Relaxed structures from a DFT study of Hf(OiPr)4 adsorbed on W(110), with half a layer of O in threefold hollows (2×1)

They can include metastable forms and reference structures, such as a clean host or a free molecule. Learned potentials proposed many of the starting structures, and made any amorphous part.

A slab (C12H28HfO16W96), relaxed in r2SCAN+rVV10 with the first 48 atoms held:
153
Lattice="13.7798 0 0 -3.9889 12.308 0 0 0 32" pbc="T T F"
W 4.714 0.513 5
W 11.604 0.513 5
W 0.363 1.538 5
W 7.253 1.538 5
W 2.901 2.564 5
W 9.791 2.564 5
W 5.439 3.59 5
W 12.329 3.59 5
W 1.088 4.615 5
W 7.978 4.615 5
W 3.626 5.641 5
W 10.516 5.641 5
W -0.725 6.667 5
W 6.165 6.667 5
W 1.813 7.692 5
W 8.703 7.692 5
W -2.538 8.718 5
W 4.351 8.718 5
W 0 9.744 5
W 6.89 9.744 5
W 2.538 10.77 5
W 9.428 10.77 5
W -1.813 11.795 5
W 5.077 11.795 5
W 0 0 7.235
W 6.89 0 7.235
W 2.538 1.026 7.235
W 9.428 1.026 7.235
W 5.077 2.051 7.235
W 11.967 2.051 7.235
W 0.725 3.077 7.235
W 7.615 3.077 7.235
W 3.264 4.103 7.235
W 10.154 4.103 7.235
W -1.088 5.128 7.235
W 5.802 5.128 7.235
W 1.45 6.154 7.235
W 8.34 6.154 7.235
W 3.989 7.18 7.235
W 10.879 7.18 7.235
W -0.363 8.205 7.235
W 6.527 8.205 7.235
W 2.176 9.231 7.235
W 9.066 9.231 7.235
W -2.176 10.257 7.235
W 4.714 10.257 7.235
W 0.363 11.282 7.235
W 7.253 11.282 7.235
W 1.076 4.619 9.448
W -0.739 6.686 9.437
W 4.693 0.517 9.458
W 11.59 0.528 9.479
W 7.244 1.544 9.495
W 0.33 1.554 9.513
W 2.884 2.565 9.454
W 9.796 2.571 9.486
W 5.428 3.593 9.496
W 12.303 3.601 9.526
W 7.976 4.614 9.465
W 3.612 5.646 9.497
W 10.508 5.653 9.507
W 6.15 6.664 9.453
W 1.804 7.7 9.493
W 8.691 7.697 9.495
W -2.558 8.728 9.452
W 4.334 8.718 9.454
W 6.878 9.746 9.493
W -0.017 9.755 9.493
W 2.518 10.775 9.454
W 9.41 10.771 9.455
W -1.833 11.803 9.497
W 5.069 11.798 9.492
W -1.041 5.149 11.636
W 8.228 6.202 11.645
W -0.474 8.267 11.639
W 6.756 0.022 11.653
W 13.674 0.016 11.652
W 2.56 1.013 11.712
W 9.427 0.965 11.689
W 4.943 2.085 11.662
W 7.616 3.027 11.685
W 0.758 3.062 11.698
W 3.137 4.143 11.658
W 5.828 5.107 11.699
W 1.338 6.209 11.663
W 4.023 7.159 11.707
W 10.914 7.157 11.701
W 6.407 8.237 11.66
W 2.202 9.211 11.705
W 9.101 9.206 11.707
W -2.291 10.299 11.665
W 4.59 10.278 11.651
W 7.28 11.24 11.7
W 0.383 11.268 11.709
W 10.002 4.105 11.771
W 11.819 2.009 11.857
O 7.801 1.318 12.85
O 5.981 3.383 12.85
O 5.614 11.558 12.843
O 0.907 1.335 12.861
O -0.75 3.571 12.941
O 4.173 5.434 12.853
O 2.386 7.512 12.864
O 9.266 7.496 12.851
O 7.44 9.524 12.854
O 0.548 9.551 12.853
O -1.279 11.598 12.86
O 11.241 5.508 12.953
H 0.407 5.863 13.796
O 9.553 3.918 13.927
O 11.711 1.786 13.954
H 7.762 4.928 13.987
H 7.749 12.053 14.079
Hf 11.578 3.841 14.536
C 8.499 4.549 14.717
C 11.665 0.589 14.782
H 9.507 0.604 14.86
C 0.289 5.832 14.932
H 9.536 6.448 14.863
H -0.829 7.674 14.937
H 7.485 2.663 14.991
H 0.025 0.585 15.059
H 1.649 4.171 15.112
H 0.925 7.894 15.072
O -0.826 5.063 15.229
H 2.435 5.76 15.174
C 0.086 7.267 15.376
C 10.356 0.489 15.534
C 1.552 5.195 15.48
C 9.038 5.724 15.508
C 7.846 3.499 15.589
C 12.897 0.567 15.663
H 8.211 6.237 16.004
H 6.296 11.808 15.994
H 6.998 3.938 16.119
H 10.298 1.25 16.308
H 12.903 1.429 16.332
H 8.567 3.131 16.322
H 9.726 5.38 16.281
H 8.908 11.969 16.273
O 11.2 3.405 16.389
H -0.011 7.302 16.465
H 1.505 5.169 16.572
H -0.886 3.493 17.535
H 11.81 5.728 17.504
C 11.805 3.577 17.663
H 11.583 1.496 18.243
C 11.5 4.961 18.213
H 10.43 5.065 18.412
C 11.322 2.489 18.608
H 10.236 2.542 18.713
H 12.035 5.119 19.152
H 11.77 2.619 19.595

A slab (C12H28HfO16W96), relaxed in r2SCAN+rVV10 with the first 48 atoms held:
153
Lattice="13.7798 0 0 -3.9889 12.308 0 0 0 32" pbc="T T F"
W 4.714 0.513 5
W 11.604 0.513 5
W 0.363 1.538 5
W 7.253 1.538 5
W 2.901 2.564 5
W 9.791 2.564 5
W 5.439 3.59 5
W 12.329 3.59 5
W 1.088 4.615 5
W 7.978 4.615 5
W 3.626 5.641 5
W 10.516 5.641 5
W -0.725 6.667 5
W 6.165 6.667 5
W 1.813 7.692 5
W 8.703 7.692 5
W -2.538 8.718 5
W 4.351 8.718 5
W 0 9.744 5
W 6.89 9.744 5
W 2.538 10.77 5
W 9.428 10.77 5
W -1.813 11.795 5
W 5.077 11.795 5
W 0 0 7.235
W 6.89 0 7.235
W 2.538 1.026 7.235
W 9.428 1.026 7.235
W 5.077 2.051 7.235
W 11.967 2.051 7.235
W 0.725 3.077 7.235
W 7.615 3.077 7.235
W 3.264 4.103 7.235
W 10.154 4.103 7.235
W -1.088 5.128 7.235
W 5.802 5.128 7.235
W 1.45 6.154 7.235
W 8.34 6.154 7.235
W 3.989 7.18 7.235
W 10.879 7.18 7.235
W -0.363 8.205 7.235
W 6.527 8.205 7.235
W 2.176 9.231 7.235
W 9.066 9.231 7.235
W -2.176 10.257 7.235
W 4.714 10.257 7.235
W 0.363 11.282 7.235
W 7.253 11.282 7.235
W 2.517 10.772 9.45
W 9.407 10.781 9.449
W 4.693 0.514 9.457
W 11.587 0.522 9.452
W 0.347 1.546 9.496
W 7.239 1.544 9.493
W 2.877 2.563 9.454
W 9.776 2.566 9.45
W 5.426 3.59 9.483
W 12.314 3.597 9.497
W 1.072 4.619 9.455
W 7.963 4.633 9.478
W 3.616 5.644 9.496
W 10.492 5.654 9.502
W -0.74 6.67 9.454
W 6.161 6.676 9.492
W 1.81 7.695 9.498
W 8.677 7.705 9.529
W -2.559 8.724 9.453
W 4.344 8.715 9.47
W -0.016 9.747 9.495
W 6.882 9.751 9.511
W -1.828 11.8 9.493
W 5.064 11.803 9.487
W 3.135 4.141 11.647
W 10.048 4.113 11.64
W -2.293 10.307 11.648
W 4.583 10.334 11.617
W 6.769 0.041 11.662
W 13.661 0.043 11.656
W 2.558 1.004 11.707
W 9.466 1.009 11.701
W 4.944 2.091 11.652
W 11.861 2.087 11.664
W 7.633 3.033 11.682
W 0.75 3.059 11.708
W -1.049 5.116 11.699
W 5.785 5.059 11.677
W 1.332 6.202 11.659
W 10.895 7.161 11.697
W -0.49 8.249 11.654
W 2.19 9.223 11.694
W 9.095 9.213 11.698
W 7.281 11.248 11.702
W 0.388 11.266 11.71
W 4.02 7.179 11.755
W 6.415 8.219 11.765
W 8.187 6.121 11.856
O 11.093 5.447 12.833
O 5.628 11.603 12.841
O 0.911 1.344 12.861
O 7.806 1.323 12.852
O -0.913 3.394 12.858
O 6.011 3.358 12.863
O 4.174 5.412 12.87
O 2.328 7.505 12.855
O 9.342 7.6 12.899
O 0.544 9.544 12.854
O 7.502 9.588 12.905
O -1.269 11.595 12.855
O 5.257 7.898 13.711
H 3.854 9.387 13.856
H 9.555 3.885 13.962
O 8.217 5.443 13.998
Hf 6.623 6.536 14.628
C 4.499 8.838 14.57
H 3.84 3.484 14.694
C 9.02 4.482 14.727
H 6.244 10.123 14.733
H 7.362 3.093 14.888
H 10.62 5.891 15.027
H 3.03 7.302 15.001
H 9.334 9.373 15.055
C 5.369 9.834 15.308
C 8.151 3.517 15.509
H 2.958 4.803 15.477
C 3.623 8.051 15.52
H 4.776 10.733 15.493
C 10.029 5.185 15.603
O 5.579 5.304 15.609
C 3.599 3.937 15.656
H 8.776 2.703 15.882
O 7.459 7.692 15.871
H 10.139 8.037 15.887
H 2.945 8.744 16.025
C 9.52 8.924 16.032
H 10.699 4.449 16.052
H 3.048 3.209 16.254
H 4.237 7.567 16.284
H 5.683 9.425 16.267
H 7.698 4.021 16.366
C 4.869 4.352 16.377
H 9.51 5.715 16.404
H 5.519 3.473 16.473
H 10.07 9.639 16.647
C 8.206 8.564 16.7
H 7.616 9.482 16.809
H 3.909 5.762 17.701
C 4.599 4.917 17.761
H 8.982 7.034 18.019
C 8.374 7.939 18.074
H 5.527 5.257 18.224
H 4.15 4.156 18.401
H 7.401 7.678 18.495
H 8.867 8.64 18.751

The free adsorbate (C12H28HfO4), relaxed in r2SCAN+rVV10:
45
C12H28HfO4
Hf 0.427 -0.087 -0.636
C 1.882 3.265 -1.603
C 2.664 1.972 -1.774
C 3.839 1.885 -0.814
O 1.813 0.87 -1.578
H 2.51 4.135 -1.806
H 1.509 3.342 -0.578
H 1.028 3.286 -2.281
H 3.041 1.919 -2.805
H 3.48 1.93 0.217
H 4.538 2.709 -0.975
H 4.372 0.944 -0.951
C -3.442 0.041 -1.293
C -2.574 1.249 -0.985
C -3.047 1.995 0.252
O -1.241 0.842 -0.803
H -3.067 -0.483 -2.173
H -4.476 0.339 -1.48
H -3.428 -0.652 -0.448
H -2.599 1.936 -1.843
H -2.391 2.84 0.461
H -3.037 1.326 1.116
H -4.064 2.368 0.116
C 0.338 1.4 2.94
C 0.679 -0.046 2.617
C -0.402 -1.007 3.086
O 0.866 -0.189 1.23
H -0.597 1.678 2.448
H 1.126 2.065 2.585
H 0.221 1.544 4.016
H 1.626 -0.309 3.107
H -1.351 -0.758 2.605
H -0.139 -2.032 2.822
H -0.536 -0.95 4.168
C -1.245 -3.618 -0.812
C 0.145 -3.263 -1.314
C 1.236 -3.859 -0.439
O 0.289 -1.865 -1.364
H -2.007 -3.159 -1.443
H -1.375 -3.249 0.21
H -1.399 -4.699 -0.81
H 0.261 -3.645 -2.338
H 2.221 -3.582 -0.818
H 1.167 -4.948 -0.412
H 1.141 -3.478 0.581

A slab (C12H28HfO16W96), relaxed in rev-vdW-DF2 with the first 48 atoms held:
153
Lattice="13.8253 0 0 -4.0021 12.3486 0 0 0 32.1056" pbc="T T F"
W 4.73 0.515 5.017
W 11.642 0.515 5.017
W 0.364 1.543 5.017
W 7.277 1.543 5.017
W 2.911 2.573 5.017
W 9.823 2.573 5.017
W 5.457 3.602 5.017
W 12.37 3.602 5.017
W 1.092 4.63 5.017
W 8.004 4.63 5.017
W 3.638 5.66 5.017
W 10.551 5.66 5.017
W -0.727 6.689 5.017
W 6.185 6.689 5.017
W 1.819 7.717 5.017
W 8.732 7.717 5.017
W -2.546 8.747 5.017
W 4.365 8.747 5.017
W 0 9.776 5.017
W 6.913 9.776 5.017
W 2.546 10.806 5.017
W 9.459 10.806 5.017
W -1.819 11.834 5.017
W 5.094 11.834 5.017
W 0 0 7.259
W 6.913 0 7.259
W 2.546 1.029 7.259
W 9.459 1.029 7.259
W 5.094 2.058 7.259
W 12.007 2.058 7.259
W 0.727 3.087 7.259
W 7.64 3.087 7.259
W 3.275 4.117 7.259
W 10.188 4.117 7.259
W -1.092 5.145 7.259
W 5.821 5.145 7.259
W 1.455 6.174 7.259
W 8.367 6.174 7.259
W 4.002 7.204 7.259
W 10.915 7.204 7.259
W -0.364 8.232 7.259
W 6.548 8.232 7.259
W 2.183 9.262 7.259
W 9.096 9.262 7.259
W -2.183 10.291 7.259
W 4.73 10.291 7.259
W 0.364 11.319 7.259
W 7.277 11.319 7.259
W 4.707 0.518 9.487
W 11.627 0.532 9.511
W 7.267 1.547 9.523
W 0.33 1.559 9.541
W 2.891 2.573 9.483
W 9.828 2.581 9.518
W 5.445 3.604 9.525
W 1.076 4.634 9.477
W 8.003 4.629 9.496
W 3.623 5.663 9.526
W 10.542 5.668 9.54
W -0.744 6.709 9.465
W 6.17 6.686 9.482
W 1.808 7.724 9.521
W 8.719 7.721 9.525
W 4.347 8.747 9.483
W -2.569 8.758 9.482
W -0.017 9.787 9.523
W 6.9 9.778 9.523
W 2.524 10.81 9.482
W 9.439 10.807 9.483
W -1.841 11.841 9.527
W 5.085 11.836 9.521
W 12.34 3.61 9.557
W 6.77 0.025 11.69
W 13.71 0.021 11.688
W 2.56 1.016 11.745
W 9.451 0.971 11.724
W 4.951 2.094 11.698
W 7.634 3.035 11.715
W 0.752 3.075 11.732
W 3.14 4.161 11.694
W 5.842 5.125 11.731
W -1.05 5.168 11.669
W 1.337 6.235 11.696
W 8.25 6.227 11.681
W 4.031 7.184 11.739
W 10.944 7.183 11.735
W -0.481 8.298 11.677
W 6.422 8.267 11.698
W 2.203 9.244 11.737
W 9.124 9.238 11.74
W -2.307 10.338 11.704
W 4.598 10.316 11.688
W 0.376 11.306 11.742
W 7.296 11.279 11.735
W 10.031 4.12 11.825
W 11.848 2.02 11.905
O 0.912 1.345 12.906
O 7.824 1.324 12.896
O 5.998 3.395 12.89
O 4.188 5.455 12.897
O 2.395 7.542 12.906
O 9.296 7.526 12.897
O 0.549 9.585 12.899
O 7.464 9.56 12.9
O -1.282 11.641 12.906
O 5.631 11.599 12.889
O -0.757 3.591 12.983
O 11.279 5.537 12.997
H 0.468 5.878 13.893
O 11.758 1.798 14.016
O 9.588 3.959 13.99
H 7.749 4.901 14.034
H 7.825 12.096 14.133
Hf 11.618 3.861 14.605
C 11.74 0.591 14.847
C 8.494 4.545 14.778
H 9.572 0.53 14.928
H 9.448 6.498 14.938
H 7.543 2.609 15.034
C 0.34 5.812 15.03
H 0.067 0.647 15.116
H -0.7 7.711 15.108
H 1.622 4.069 15.158
H 1.074 7.844 15.247
O -0.82 5.081 15.29
H 2.489 5.625 15.29
C 0.201 7.241 15.533
C 10.432 0.462 15.606
C 7.866 3.465 15.641
C 1.569 5.091 15.567
C 8.976 5.744 15.58
C 12.981 0.59 15.726
H 8.114 6.218 16.075
H 6.396 11.824 16.094
H 6.985 3.875 16.158
H 9.009 12.012 16.319
H 10.348 1.243 16.37
H 12.965 1.441 16.422
H 8.589 3.121 16.394
H 9.679 5.427 16.363
O 11.217 3.439 16.467
H 0.107 7.241 16.63
H 1.51 5.023 16.666
H -0.917 3.516 17.638
H 11.842 5.776 17.58
C 11.81 3.614 17.755
H 11.563 1.527 18.346
C 11.514 5.01 18.295
H 10.437 5.13 18.487
C 11.307 2.532 18.705
H 10.213 2.597 18.805
H 12.049 5.168 19.244
H 11.754 2.664 19.702

A slab (C12H28HfO16W96), relaxed in vdW-DF2 with the first 48 atoms held:
153
Lattice="14.1464 0 0 -4.095 12.6354 0 0 0 32.8512" pbc="T T F"
W 4.839 0.527 5.133
W 11.913 0.527 5.133
W 0.373 1.579 5.133
W 7.446 1.579 5.133
W 2.978 2.632 5.133
W 10.051 2.632 5.133
W 5.584 3.686 5.133
W 12.657 3.686 5.133
W 1.117 4.738 5.133
W 8.19 4.738 5.133
W 3.722 5.791 5.133
W 10.796 5.791 5.133
W -0.744 6.844 5.133
W 6.329 6.844 5.133
W 1.861 7.897 5.133
W 8.934 7.897 5.133
W -2.606 8.95 5.133
W 4.467 8.95 5.133
W 0 10.003 5.133
W 7.073 10.003 5.133
W 2.605 11.056 5.133
W 9.679 11.056 5.133
W -1.861 12.109 5.133
W 5.212 12.109 5.133
W 0 0 7.427
W 7.073 0 7.427
W 2.606 1.053 7.427
W 9.679 1.053 7.427
W 5.212 2.106 7.427
W 12.285 2.106 7.427
W 0.744 3.159 7.427
W 7.818 3.159 7.427
W 3.351 4.212 7.427
W 10.424 4.212 7.427
W -1.117 5.264 7.427
W 5.956 5.264 7.427
W 1.489 6.318 7.427
W 8.562 6.318 7.427
W 4.095 7.371 7.427
W 11.168 7.371 7.427
W -0.373 8.423 7.427
W 6.701 8.423 7.427
W 2.234 9.476 7.427
W 9.307 9.476 7.427
W -2.234 10.53 7.427
W 4.839 10.53 7.427
W 0.373 11.582 7.427
W 7.446 11.582 7.427
W 4.816 0.531 9.709
W 11.897 0.545 9.732
W 7.437 1.584 9.745
W 2.956 2.634 9.706
W 10.06 2.643 9.746
W 5.571 3.688 9.75
W 1.102 4.741 9.696
W 8.19 4.737 9.717
W 3.711 5.794 9.749
W 6.313 6.841 9.705
W -0.761 6.868 9.681
W 1.853 7.906 9.743
W 8.925 7.901 9.75
W -2.629 8.963 9.703
W 4.45 8.95 9.706
W -0.016 10.017 9.748
W 7.063 10.004 9.748
W 2.584 11.061 9.706
W 9.658 11.057 9.704
W 5.205 12.112 9.747
W 0.337 1.598 9.768
W 12.629 3.694 9.791
W 10.789 5.799 9.768
W -1.881 12.118 9.752
W -1.049 5.295 11.942
W 1.365 6.386 11.949
W -0.498 8.49 11.948
W 6.918 0.022 11.963
W 14.017 0.014 11.955
W 2.634 1.039 12.023
W 9.694 0.991 12.003
W 5.056 2.137 11.973
W 0.784 3.15 12.016
W 7.825 3.1 11.986
W 3.201 4.253 11.97
W 5.997 5.241 12.007
W 8.438 6.361 11.953
W 4.147 7.349 12.019
W 11.221 7.351 12.013
W 6.567 8.451 11.973
W 9.357 9.447 12.02
W 2.275 9.46 12.016
W -2.37 10.573 11.977
W 4.697 10.551 11.964
W 7.482 11.532 12.007
W 0.403 11.568 12.02
W 10.244 4.208 12.111
W 12.118 2.036 12.203
O 8.016 1.342 13.174
O 0.937 1.37 13.186
O 6.147 3.463 13.171
O 4.29 5.57 13.176
O 2.454 7.704 13.182
O 9.521 7.682 13.181
O 0.568 9.797 13.18
O 7.644 9.771 13.181
O -1.306 11.901 13.186
O 5.772 11.856 13.173
O -0.79 3.687 13.276
O 11.552 5.66 13.26
O 12.075 1.847 14.383
O 9.921 4.064 14.413
H 0.551 6.097 14.429
H 7.955 4.722 14.493
H 8.102 12.42 14.519
Hf 11.954 3.943 15.031
C 12.102 0.611 15.23
C 8.731 4.483 15.222
H 9.937 0.458 15.338
H 9.396 6.555 15.361
H 0.112 0.73 15.479
H 8.051 2.436 15.478
C 0.341 6.023 15.517
H -0.739 7.906 15.564
O -0.851 5.254 15.677
H 1.637 4.295 15.755
H 1.003 8.068 15.838
C 10.796 0.436 16.008
H 2.459 5.849 15.981
C 9.054 5.753 16.018
C 0.128 7.447 16.046
C 13.365 0.637 16.099
C 8.252 3.317 16.09
C 1.531 5.302 16.168
H 8.15 6.097 16.531
H 6.715 12.094 16.498
H 7.323 3.603 16.591
H 9.336 12.341 16.668
H 10.682 1.209 16.764
H 13.337 1.466 16.807
H 8.997 3.068 16.847
H 9.814 5.557 16.775
O 11.573 3.477 16.911
H -0.046 7.427 17.125
H 1.379 5.221 17.248
H -0.908 3.635 18.127
H 12.085 5.852 18.06
C 12.146 3.685 18.23
H 11.976 1.586 18.809
C 11.771 5.077 18.76
H 10.69 5.15 18.912
C 11.672 2.568 19.173
H 10.582 2.584 19.258
H 12.263 5.257 19.72
H 12.098 2.711 20.169
